Relaxed structures from a DFT study of the reaction InCH3(g) → InCH3* (adsorption of a growth species) on H-covered GaN(0001)

They can include metastable forms and reference structures, such as a clean host or a free molecule. Learned potentials proposed many of the starting structures, and made any amorphous part.

A slab (B3CF9Ga48H21InN48), relaxed in r2SCAN+rVV10 with the first 45 atoms held:
131
Lattice="11.0051 0 0 -5.5026 9.5307 0 0 0 27.5" pbc="T T F"
F 3.091 1.156 6
F 8.459 2.099 6
F -0.544 3.099 6
F -2.412 4.332 6
F 2.956 5.276 6
F 4.958 6.276 6
F 3.091 7.509 6
F -2.546 8.453 6
F -0.544 9.453 6
B 3.668 0 6.457
B -1.834 3.177 6.457
B 3.668 6.354 6.457
H 9.171 0 6.987
H 0.917 1.588 6.987
H 6.42 1.588 6.987
H 3.668 3.177 6.987
H 0.917 4.765 6.987
H 6.42 4.765 6.987
H -1.834 6.354 6.987
H -4.585 7.942 6.987
H 0.917 7.942 6.987
N 3.668 0 7.997
N 9.171 0 7.997
N 0.917 1.588 7.997
N 6.42 1.588 7.997
N -1.834 3.177 7.997
N 3.668 3.177 7.997
N 0.917 4.765 7.997
N 6.42 4.765 7.997
N -1.834 6.354 7.997
N 3.668 6.354 7.997
N -4.585 7.942 7.997
N 0.917 7.942 7.997
Ga 1.834 0 8.635
Ga 7.337 0 8.635
Ga -0.917 1.588 8.635
Ga 4.586 1.588 8.635
Ga 1.834 3.177 8.635
Ga 7.337 3.177 8.635
Ga -0.917 4.765 8.635
Ga 4.585 4.765 8.635
Ga -3.668 6.354 8.635
Ga 1.834 6.354 8.635
Ga -0.917 7.942 8.635
Ga 4.585 7.942 8.635
N 1.83 0 10.583
N 7.337 -0.001 10.569
N -0.915 1.584 10.583
N 4.589 1.589 10.581
N 1.831 3.178 10.566
N 7.334 3.174 10.581
N -0.915 4.769 10.583
N 4.589 4.76 10.575
N -3.668 6.357 10.566
N 1.825 6.355 10.573
N -0.914 7.939 10.583
N 4.589 7.951 10.573
Ga 0.917 1.59 11.226
Ga 6.421 1.585 11.227
Ga -1.832 3.176 11.226
Ga 3.666 3.176 11.219
Ga 0.921 4.769 11.23
Ga 6.422 4.767 11.219
Ga -1.835 6.355 11.224
Ga 3.665 6.36 11.207
Ga 0.921 7.941 11.233
Ga 6.414 7.942 11.229
Ga -1.834 9.529 11.227
Ga 3.668 9.528 11.232
N 3.663 6.363 13.143
N 0.919 1.593 13.165
N 6.422 1.584 13.17
N -1.832 3.176 13.198
N 3.658 3.175 13.152
N 0.928 4.768 13.168
N 6.427 4.774 13.152
N -1.838 6.355 13.164
N 0.927 7.944 13.17
N 6.413 7.935 13.166
N -1.834 9.529 13.199
N 3.662 9.524 13.169
Ga 4.596 1.617 13.798
Ga 10.1 1.555 13.806
Ga 1.832 3.18 13.841
Ga 7.307 3.181 13.796
Ga -0.894 4.793 13.803
Ga 4.58 4.775 13.768
Ga -3.669 6.358 13.837
Ga 1.845 6.357 13.838
Ga -0.894 7.915 13.806
Ga 4.578 7.935 13.836
Ga -3.703 9.525 13.803
Ga 1.836 9.527 13.857
N 4.59 4.757 15.669
N 7.334 0.005 15.774
N -0.901 1.568 15.771
N 4.594 1.608 15.78
N 1.834 3.178 15.765
N 7.317 3.179 15.778
N -0.901 4.789 15.769
N -3.669 6.355 15.761
N 1.834 6.358 15.766
N -0.907 7.918 15.77
N 4.582 7.947 15.761
N -3.697 9.528 15.771
Ga -1.823 3.178 16.036
Ga -1.839 9.522 16.037
Ga 3.664 3.217 16.405
Ga 6.389 4.79 16.393
Ga 3.673 6.349 16.411
Ga 0.931 1.611 16.518
Ga 6.436 1.56 16.525
Ga 0.944 4.773 16.502
Ga -1.86 6.352 16.516
Ga 0.942 7.944 16.512
Ga 6.398 7.922 16.498
Ga 3.655 9.51 16.511
H 3.747 3.414 18.01
H 6.186 4.824 18.005
H 9.181 0 18.065
H 0.944 1.594 18.07
H 6.399 1.628 18.076
H 0.954 4.761 18.062
H -1.858 6.334 18.069
H 0.91 7.937 18.066
H 6.394 7.891 18.06
In 4.219 5.508 18.811
H 4.854 3.931 20.927
C 4.596 4.986 20.858
H 5.425 5.591 21.224
H 3.709 5.189 21.457

A slab (B3CF9Ga48H21InN48), relaxed in r2SCAN+rVV10 with the first 45 atoms held:
131
Lattice="11.0051 0 0 -5.5026 9.5307 0 0 0 27.5" pbc="T T F"
F 3.091 1.156 6
F 8.459 2.099 6
F -0.544 3.099 6
F -2.412 4.332 6
F 2.956 5.276 6
F 4.958 6.276 6
F 3.091 7.509 6
F -2.546 8.453 6
F -0.544 9.453 6
B 3.668 0 6.457
B -1.834 3.177 6.457
B 3.668 6.354 6.457
H 9.171 0 6.987
H 0.917 1.588 6.987
H 6.42 1.588 6.987
H 3.668 3.177 6.987
H 0.917 4.765 6.987
H 6.42 4.765 6.987
H -1.834 6.354 6.987
H -4.585 7.942 6.987
H 0.917 7.942 6.987
N 3.668 0 7.997
N 9.171 0 7.997
N 0.917 1.588 7.997
N 6.42 1.588 7.997
N -1.834 3.177 7.997
N 3.668 3.177 7.997
N 0.917 4.765 7.997
N 6.42 4.765 7.997
N -1.834 6.354 7.997
N 3.668 6.354 7.997
N -4.585 7.942 7.997
N 0.917 7.942 7.997
Ga 1.834 0 8.635
Ga 7.337 0 8.635
Ga -0.917 1.588 8.635
Ga 4.586 1.588 8.635
Ga 1.834 3.177 8.635
Ga 7.337 3.177 8.635
Ga -0.917 4.765 8.635
Ga 4.585 4.765 8.635
Ga -3.668 6.354 8.635
Ga 1.834 6.354 8.635
Ga -0.917 7.942 8.635
Ga 4.585 7.942 8.635
N 1.83 0.001 10.583
N -0.911 1.581 10.573
N 4.584 1.592 10.581
N 1.833 3.177 10.569
N 7.331 3.177 10.575
N -0.912 4.773 10.573
N 4.585 4.762 10.581
N -3.666 6.356 10.566
N 1.83 6.352 10.583
N -0.915 7.939 10.583
N 4.587 7.946 10.583
N 1.836 9.529 10.566
Ga 9.173 0.005 11.229
Ga 0.915 1.591 11.233
Ga 6.42 1.586 11.219
Ga -1.828 3.177 11.208
Ga 3.665 3.177 11.227
Ga 0.914 4.763 11.233
Ga 6.42 4.768 11.219
Ga -1.833 6.349 11.23
Ga 3.667 6.355 11.227
Ga -4.585 7.942 11.225
Ga 0.918 7.943 11.225
Ga -1.835 9.53 11.227
N -1.824 3.177 13.144
N 9.168 0.01 13.167
N 0.914 1.598 13.169
N 6.423 1.578 13.152
N 3.663 3.177 13.17
N 0.914 4.756 13.17
N 6.424 4.776 13.152
N -1.837 6.344 13.167
N 3.667 6.355 13.198
N -4.583 7.939 13.165
N 0.92 7.945 13.164
N -1.835 9.529 13.199
Ga 1.799 0.006 13.805
Ga -0.92 1.599 13.837
Ga 4.604 1.612 13.797
Ga 7.348 3.177 13.769
Ga 4.605 4.742 13.797
Ga -0.92 4.755 13.838
Ga 1.799 6.347 13.806
Ga -3.664 6.355 13.84
Ga -0.904 7.909 13.803
Ga 4.598 7.975 13.803
Ga 1.839 9.529 13.838
Ga 1.83 3.177 13.857
N 7.327 3.177 15.67
N 7.338 0 15.762
N -0.912 1.589 15.763
N 4.597 1.605 15.778
N 1.839 3.177 15.774
N 4.598 4.749 15.78
N -0.913 4.764 15.764
N -3.667 6.354 15.764
N 1.808 6.357 15.771
N -0.905 7.916 15.77
N 4.597 7.968 15.77
N -3.694 9.527 15.771
Ga 3.664 6.363 16.037
Ga -1.839 9.522 16.036
Ga 6.456 1.603 16.398
Ga 9.164 3.177 16.41
Ga 6.456 4.75 16.402
Ga 9.164 0.028 16.499
Ga 0.906 1.611 16.511
Ga 3.635 3.177 16.525
Ga 0.906 4.743 16.512
Ga -1.841 6.326 16.5
Ga 6.431 7.919 16.517
Ga 0.929 7.966 16.516
H 6.583 1.762 18.006
H 6.587 4.586 18.008
H 9.142 0.042 18.061
H 0.912 1.58 18.065
H 3.713 3.176 18.076
H 0.914 4.774 18.066
H -1.86 6.318 18.061
H 6.412 7.916 18.069
H 0.91 7.971 18.069
In 8.169 3.159 18.813
C 7.516 3.127 20.856
H 6.441 3.295 20.897
H 7.752 2.155 21.288
H 8.033 3.906 21.415

A slab (B3CF9Ga48H21InN48), relaxed in r2SCAN+rVV10 with the first 45 atoms held:
131
Lattice="11.0051 0 0 -5.5026 9.5307 0 0 0 27.5" pbc="T T F"
F 3.091 1.156 6
F 8.459 2.099 6
F -0.544 3.099 6
F -2.412 4.332 6
F 2.956 5.276 6
F 4.958 6.276 6
F 3.091 7.509 6
F -2.546 8.453 6
F -0.544 9.453 6
B 3.668 0 6.457
B -1.834 3.177 6.457
B 3.668 6.354 6.457
H 9.171 0 6.987
H 0.917 1.588 6.987
H 6.42 1.588 6.987
H 3.668 3.177 6.987
H 0.917 4.765 6.987
H 6.42 4.765 6.987
H -1.834 6.354 6.987
H -4.585 7.942 6.987
H 0.917 7.942 6.987
N 3.668 0 7.997
N 9.171 0 7.997
N 0.917 1.588 7.997
N 6.42 1.588 7.997
N -1.834 3.177 7.997
N 3.668 3.177 7.997
N 0.917 4.765 7.997
N 6.42 4.765 7.997
N -1.834 6.354 7.997
N 3.668 6.354 7.997
N -4.585 7.942 7.997
N 0.917 7.942 7.997
Ga 1.834 0 8.635
Ga 7.337 0 8.635
Ga -0.917 1.588 8.635
Ga 4.586 1.588 8.635
Ga 1.834 3.177 8.635
Ga 7.337 3.177 8.635
Ga -0.917 4.765 8.635
Ga 4.585 4.765 8.635
Ga -3.668 6.354 8.635
Ga 1.834 6.354 8.635
Ga -0.917 7.942 8.635
Ga 4.585 7.942 8.635
N 7.339 0.002 10.565
N -0.915 1.585 10.583
N 4.587 1.592 10.583
N 1.836 3.175 10.565
N 7.332 3.178 10.583
N -0.918 4.769 10.581
N 4.591 4.758 10.572
N -3.669 6.354 10.568
N 1.828 6.354 10.575
N -0.918 7.939 10.581
N 4.591 7.95 10.572
N -3.673 9.529 10.583
Ga 3.667 0.001 11.228
Ga 0.918 1.589 11.226
Ga 6.42 1.588 11.226
Ga 3.67 3.182 11.23
Ga 9.17 3.176 11.227
Ga 0.917 4.762 11.219
Ga 6.417 4.767 11.234
Ga -1.838 6.354 11.228
Ga 3.675 6.354 11.208
Ga 0.917 7.945 11.22
Ga 6.417 7.94 11.234
Ga 3.67 9.526 11.231
N 3.679 6.354 13.144
N 3.667 0.001 13.2
N 0.92 1.592 13.165
N 6.423 1.585 13.166
N 3.666 3.187 13.167
N 9.17 3.176 13.199
N 0.921 4.755 13.152
N 6.417 4.775 13.17
N -1.84 6.354 13.17
N 6.416 7.933 13.17
N 0.921 7.953 13.152
N 3.666 9.521 13.168
Ga 7.341 0.001 13.842
Ga 4.598 1.622 13.805
Ga 10.101 1.555 13.805
Ga 1.838 3.176 13.84
Ga 7.302 3.183 13.807
Ga -0.898 4.789 13.798
Ga 4.583 4.776 13.838
Ga 1.845 6.354 13.77
Ga -0.898 7.919 13.799
Ga 4.582 7.932 13.84
Ga -3.704 9.524 13.807
Ga 7.332 6.354 13.859
N 1.825 6.354 15.671
N 1.808 0.004 15.772
N 7.338 0 15.765
N 4.597 1.615 15.772
N 10.1 1.562 15.771
N 1.835 3.177 15.764
N 7.311 3.173 15.772
N -0.905 4.782 15.78
N 4.59 4.767 15.764
N -3.663 6.354 15.775
N -0.905 7.926 15.781
N 4.59 7.941 15.766
Ga 3.664 0.009 16.038
Ga 9.166 3.168 16.038
Ga 0.953 4.78 16.399
Ga 3.662 6.353 16.412
Ga 0.954 7.927 16.405
Ga 0.929 1.612 16.519
Ga 6.432 1.565 16.519
Ga 3.661 3.206 16.501
Ga 6.408 4.788 16.513
Ga -1.867 6.354 16.527
Ga 6.408 7.92 16.514
Ga 3.661 9.503 16.503
H 1.08 4.943 18.008
H 1.082 7.759 18.01
H 0.911 1.618 18.071
H 6.412 1.561 18.072
H 3.639 3.219 18.062
H 6.416 4.756 18.067
H -1.792 6.353 18.078
H -4.587 7.952 18.068
H 3.644 9.498 18.063
In 2.658 6.325 18.816
C 2.006 6.289 20.862
H 1.168 6.973 20.986
H 1.692 5.277 21.115
H 2.825 6.59 21.515

A slab (B3CF9Ga48H21InN48), relaxed in r2SCAN+rVV10 with the first 45 atoms held:
131
Lattice="11.0051 0 0 -5.5026 9.5307 0 0 0 27.5" pbc="T T F"
F 3.091 1.156 6
F 8.459 2.099 6
F -0.544 3.099 6
F -2.412 4.332 6
F 2.956 5.276 6
F 4.958 6.276 6
F 3.091 7.509 6
F -2.546 8.453 6
F -0.544 9.453 6
B 3.668 0 6.457
B -1.834 3.177 6.457
B 3.668 6.354 6.457
H 9.171 0 6.987
H 0.917 1.588 6.987
H 6.42 1.588 6.987
H 3.668 3.177 6.987
H 0.917 4.765 6.987
H 6.42 4.765 6.987
H -1.834 6.354 6.987
H -4.585 7.942 6.987
H 0.917 7.942 6.987
N 3.668 0 7.997
N 9.171 0 7.997
N 0.917 1.588 7.997
N 6.42 1.588 7.997
N -1.834 3.177 7.997
N 3.668 3.177 7.997
N 0.917 4.765 7.997
N 6.42 4.765 7.997
N -1.834 6.354 7.997
N 3.668 6.354 7.997
N -4.585 7.942 7.997
N 0.917 7.942 7.997
Ga 1.834 0 8.635
Ga 7.337 0 8.635
Ga -0.917 1.588 8.635
Ga 4.586 1.588 8.635
Ga 1.834 3.177 8.635
Ga 7.337 3.177 8.635
Ga -0.917 4.765 8.635
Ga 4.585 4.765 8.635
Ga -3.668 6.354 8.635
Ga 1.834 6.354 8.635
Ga -0.917 7.942 8.635
Ga 4.585 7.942 8.635
N 1.83 0.001 10.583
N -0.911 1.582 10.573
N 4.584 1.592 10.581
N 1.833 3.177 10.568
N 7.331 3.177 10.575
N -0.912 4.773 10.573
N 4.585 4.762 10.581
N -3.666 6.356 10.565
N 1.83 6.352 10.583
N -0.915 7.939 10.583
N 4.587 7.946 10.583
N 1.836 9.529 10.565
Ga 9.173 0.005 11.23
Ga 0.914 1.591 11.234
Ga 6.42 1.586 11.219
Ga -1.828 3.177 11.208
Ga 3.665 3.177 11.227
Ga 0.914 4.763 11.234
Ga 6.42 4.768 11.219
Ga -1.832 6.349 11.231
Ga 3.667 6.355 11.227
Ga -4.585 7.942 11.226
Ga 0.918 7.943 11.226
Ga -1.836 9.53 11.227
N -1.824 3.177 13.144
N 9.168 0.01 13.167
N 0.914 1.598 13.17
N 6.423 1.578 13.152
N 3.663 3.177 13.17
N 0.913 4.756 13.17
N 6.423 4.776 13.152
N -1.837 6.344 13.168
N 3.667 6.355 13.199
N -4.583 7.939 13.165
N 0.92 7.946 13.165
N -1.835 9.53 13.199
Ga 1.799 0.006 13.806
Ga -0.92 1.599 13.838
Ga 4.604 1.612 13.798
Ga 7.348 3.177 13.77
Ga 4.604 4.742 13.798
Ga -0.92 4.755 13.839
Ga 1.799 6.347 13.806
Ga -3.664 6.355 13.841
Ga -0.905 7.909 13.804
Ga 4.598 7.976 13.804
Ga 1.838 9.53 13.839
Ga 1.83 3.177 13.859
N 7.326 3.177 15.671
N 7.337 0 15.763
N -0.913 1.59 15.764
N 4.596 1.605 15.78
N 1.839 3.177 15.775
N 4.597 4.748 15.78
N -0.913 4.764 15.766
N -3.668 6.354 15.764
N 1.809 6.357 15.771
N -0.905 7.916 15.77
N 4.597 7.968 15.771
N -3.694 9.527 15.771
Ga 3.664 6.362 16.036
Ga -1.839 9.522 16.037
Ga 6.455 1.603 16.399
Ga 9.164 3.177 16.412
Ga 6.456 4.751 16.403
Ga 9.164 0.028 16.501
Ga 0.905 1.611 16.513
Ga 3.634 3.177 16.527
Ga 0.906 4.743 16.513
Ga -1.841 6.326 16.502
Ga 6.431 7.919 16.518
Ga 0.929 7.965 16.518
H 6.582 1.766 18.008
H 6.584 4.583 18.009
H 9.143 0.038 18.062
H 0.914 1.579 18.066
H 3.712 3.177 18.078
H 0.916 4.775 18.067
H -1.86 6.321 18.063
H 6.411 7.915 18.071
H 0.91 7.97 18.07
In 8.15 3.159 18.814
C 7.468 3.124 20.85
H 6.45 3.505 20.891
H 7.488 2.096 21.212
H 8.118 3.74 21.47

A slab (B3CF9Ga48H21InN48), relaxed in r2SCAN+rVV10 with the first 45 atoms held:
131
Lattice="11.0051 0 0 -5.5026 9.5307 0 0 0 27.5" pbc="T T F"
F 3.091 1.156 6
F 8.459 2.099 6
F -0.544 3.099 6
F -2.412 4.332 6
F 2.956 5.276 6
F 4.958 6.276 6
F 3.091 7.509 6
F -2.546 8.453 6
F -0.544 9.453 6
B 3.668 0 6.457
B -1.834 3.177 6.457
B 3.668 6.354 6.457
H 9.171 0 6.987
H 0.917 1.588 6.987
H 6.42 1.588 6.987
H 3.668 3.177 6.987
H 0.917 4.765 6.987
H 6.42 4.765 6.987
H -1.834 6.354 6.987
H -4.585 7.942 6.987
H 0.917 7.942 6.987
N 3.668 0 7.997
N 9.171 0 7.997
N 0.917 1.588 7.997
N 6.42 1.588 7.997
N -1.834 3.177 7.997
N 3.668 3.177 7.997
N 0.917 4.765 7.997
N 6.42 4.765 7.997
N -1.834 6.354 7.997
N 3.668 6.354 7.997
N -4.585 7.942 7.997
N 0.917 7.942 7.997
Ga 1.834 0 8.635
Ga 7.337 0 8.635
Ga -0.917 1.588 8.635
Ga 4.586 1.588 8.635
Ga 1.834 3.177 8.635
Ga 7.337 3.177 8.635
Ga -0.917 4.765 8.635
Ga 4.585 4.765 8.635
Ga -3.668 6.354 8.635
Ga 1.834 6.354 8.635
Ga -0.917 7.942 8.635
Ga 4.585 7.942 8.635
N -0.914 1.585 10.581
N 4.584 1.595 10.581
N 1.836 3.179 10.567
N 7.332 3.181 10.581
N -0.913 4.77 10.582
N 4.588 4.761 10.575
N 1.831 6.351 10.574
N 7.334 6.353 10.567
N -0.915 7.938 10.581
N 4.589 7.944 10.574
N -3.674 9.529 10.582
N 1.836 9.528 10.568
Ga 3.667 0.001 11.221
Ga 0.921 1.593 11.223
Ga 6.419 1.59 11.213
Ga -1.834 3.178 11.22
Ga 3.669 3.186 11.235
Ga 0.922 4.768 11.233
Ga 6.412 4.77 11.235
Ga -1.84 6.353 11.223
Ga 3.669 6.352 11.225
Ga 0.92 7.933 11.223
Ga 6.415 7.939 11.233
Ga 3.675 9.523 11.223
N 3.667 0.001 13.192
N 0.923 1.598 13.161
N 6.42 1.588 13.15
N -1.834 3.179 13.191
N 3.664 3.191 13.172
N 0.929 4.765 13.169
N 6.41 4.776 13.172
N -1.845 6.354 13.161
N 3.67 6.351 13.167
N 0.925 7.931 13.16
N 6.413 7.932 13.169
N 3.674 9.518 13.16
Ga -0.901 1.561 13.784
Ga 4.594 1.623 13.789
Ga 7.303 3.186 13.788
Ga -0.895 4.796 13.796
Ga 1.851 6.346 13.848
Ga -0.901 7.915 13.785
Ga 4.584 7.924 13.848
Ga -3.706 9.526 13.796
Ga 1.837 9.526 13.789
Ga 1.838 3.182 13.857
Ga 4.579 4.777 13.866
Ga 7.331 6.353 13.857
N 1.836 9.527 15.705
N 1.809 0.007 15.758
N -0.902 1.574 15.759
N 4.604 1.606 15.762
N 1.836 3.178 15.773
N 7.313 3.168 15.761
N -0.912 4.791 15.756
N 4.585 4.767 15.787
N 1.833 6.348 15.776
N 7.334 6.353 15.773
N -0.911 7.922 15.76
N 4.59 7.942 15.776
Ga 3.66 0.003 16.018
Ga -1.832 3.185 16.016
Ga 6.437 1.557 16.418
Ga 0.94 7.939 16.39
Ga 3.66 9.511 16.39
Ga 0.939 1.615 16.515
Ga 3.658 3.204 16.514
Ga 0.931 4.761 16.508
Ga 6.403 4.786 16.513
Ga -1.868 6.348 16.515
Ga 3.67 6.351 16.539
Ga 6.414 7.927 16.51
H 8.998 0.062 18.003
H 6.51 1.428 18.025
H 0.962 8.115 18.005
H 0.878 1.564 18.066
H 3.687 3.096 18.064
H 0.853 4.749 18.059
H 6.488 4.703 18.062
H -1.793 6.376 18.066
H -4.547 7.985 18.061
C 3.643 6.404 18.514
H 4.214 5.572 18.929
H 2.621 6.321 18.889
H 4.101 7.326 18.88
In 1.899 9.419 19.47
